Relaxed point defects in TeBa3Ge4 (Pnma)

Each is one defect in a periodic cell, named by the atoms that it adds and removes. Nearby atoms may have rearranged, and its site needn't be the most stable one. Unless it was free, the lattice is the bulk crystal's, which may come from another functional.

One Te vacancy (Ba24Ge32Te7, charge +2), relaxed in r2SCAN+rVV10:
63
Lattice="-9.1713 0 8.9676 -9.1713 0 -8.9676 0 -13.3632 0" pbc="T T T"
Ge -9.41 -3.222 -7.168
Ba -11.824 -5.811 -6.36
Ba -9.449 -9.872 -5.494
Ge -12.719 -11.331 -4.811
Ge -5.991 -10.088 -4.755
Ge -12.88 -8.739 -4.849
Te -9.166 -6.68 -4.489
Ge -12.344 -3.273 -4.22
Ge -5.617 -2.031 -4.165
Ge -5.455 -4.623 -4.124
Ba -8.886 -3.494 -3.477
Ge -4.319 -10.056 -2.759
Ge -13.43 -10.063 -2.749
Ba -6.515 -12.531 -2.551
Ba -6.51 -7.554 -2.614
Ba -11.168 -12.587 -1.888
Ba -1.954 -12.493 -1.895
Ba -11.108 -7.571 -1.855
Ba -1.926 -7.535 -1.851
Ge -8.927 -10.143 -1.806
Ba -13.438 -3.347 -0.987
Ba -4.315 -3.341 -0.969
Ge -9.992 -2.068 -0.467
Ge -9.988 -4.677 -0.394
Ge -0.847 -4.541 -0.281
Ge -7.798 -3.351 -0.29
Ge -0.811 -1.947 -0.335
Ge -16.967 -3.246 -0.237
Te -13.752 -6.682 -0.004
Te -4.579 -6.682 -0.004
Te -13.751 -0.001 -0.005
Te -4.582 -0.002 -0.005
Ge -10.539 -10.119 0.234
Ge -8.351 -11.418 0.327
Ge -1.365 -10.016 0.284
Ge -8.316 -8.824 0.273
Ge -17.521 -8.687 0.388
Ge -17.512 -11.296 0.459
Ba -14.067 -10.018 0.981
Ba -4.848 -10.023 0.963
Ge -9.48 -3.322 1.682
Ba -16.396 -5.795 1.848
Ba -7.234 -5.831 1.843
Ba -7.207 -0.87 1.885
Ba -16.336 -0.776 1.881
Ba -2.647 -0.832 2.547
Ba -11.782 -0.839 2.569
Ba -11.871 -5.783 2.659
Ge -14.077 -3.301 2.741
Ge -4.845 -3.307 2.753
Ba -9.475 -10.039 3.453
Ge -12.94 -11.357 4.104
Ge -12.977 -8.756 4.089
Ge -5.831 -10.167 4.156
Te -9.165 -6.681 4.479
Te -9.165 0 4.478
Ge -12.504 -3.194 4.804
Ge -5.357 -4.606 4.872
Ge -5.396 -2.006 4.857
Ba -8.86 -3.324 5.508
Ba -6.464 -7.581 6.302
Ba -6.552 -12.523 6.39
Ge -8.855 -10.042 7.278

One Te vacancy (Ba24Ge32Te7, charge +1, atomic moments summing to 0.2 μB), relaxed in r2SCAN+rVV10:
63
Lattice="-9.1713 0 8.9676 -9.1713 0 -8.9676 0 -13.3632 0" pbc="T T T"
Ge -9.404 -3.255 -7.2
Ba -7.193 -0.767 -7.005
Ba -11.804 -5.806 -6.355
Ba -11.72 -0.803 -6.378
Ba -9.461 -9.962 -5.467
Ge -12.902 -8.72 -4.86
Ge -12.812 -11.319 -4.843
Ge -5.982 -10.085 -4.766
Te -9.157 -6.682 -4.487
Ge -12.334 -3.277 -4.207
Ge -5.417 -4.642 -4.111
Ge -5.508 -2.043 -4.132
Ba -8.859 -3.402 -3.502
Ge -4.331 -10.077 -2.758
Ge -13.442 -10.04 -2.759
Ba -6.595 -12.56 -2.592
Ba -6.513 -7.557 -2.614
Ba -11.124 -12.599 -1.973
Ba -11.095 -7.564 -1.865
Ba -1.938 -7.542 -1.864
Ge -8.914 -10.111 -1.777
Ba -13.436 -3.338 -0.989
Ba -4.275 -3.334 -0.97
Ge -9.975 -4.658 -0.4
Ge -9.975 -2.05 -0.435
Ge -0.802 -1.977 -0.357
Ge -0.797 -4.578 -0.32
Ge -7.782 -3.345 -0.299
Ge -16.941 -3.246 -0.249
Te -4.569 -13.361 -0.004
Te -13.743 -6.681 -0.001
Te -4.569 -6.682 -0.003
Te -13.745 0.001 -0.003
Ge -10.55 -10.12 0.238
Ge -8.347 -11.388 0.348
Ge -1.365 -10.017 0.295
Ge -8.351 -8.787 0.31
Ge -17.514 -11.312 0.431
Ge -17.516 -8.703 0.397
Ba -14.052 -10.025 0.98
Ba -4.872 -10.028 0.966
Ge -9.451 -3.33 1.691
Ba -16.389 -5.799 1.857
Ba -7.209 -5.819 1.854
Ba -7.2 -0.866 1.895
Ba -11.837 -5.803 2.638
Ba -11.766 -0.854 2.58
Ge -14.047 -3.324 2.753
Ge -4.814 -3.285 2.753
Ba -9.47 -10.037 3.46
Ge -12.94 -11.366 4.104
Ge -12.965 -8.761 4.102
Ge -5.885 -10.1 4.171
Te -9.158 -6.681 4.481
Te -9.157 0 4.482
Ge -12.436 -3.262 4.791
Ge -5.352 -4.597 4.861
Ge -5.373 -1.992 4.858
Ba -8.849 -3.326 5.499
Ba -6.477 -7.558 6.327
Ba -6.549 -12.509 6.384
Ba -11.115 -12.497 7.064
Ge -8.866 -10.032 7.273
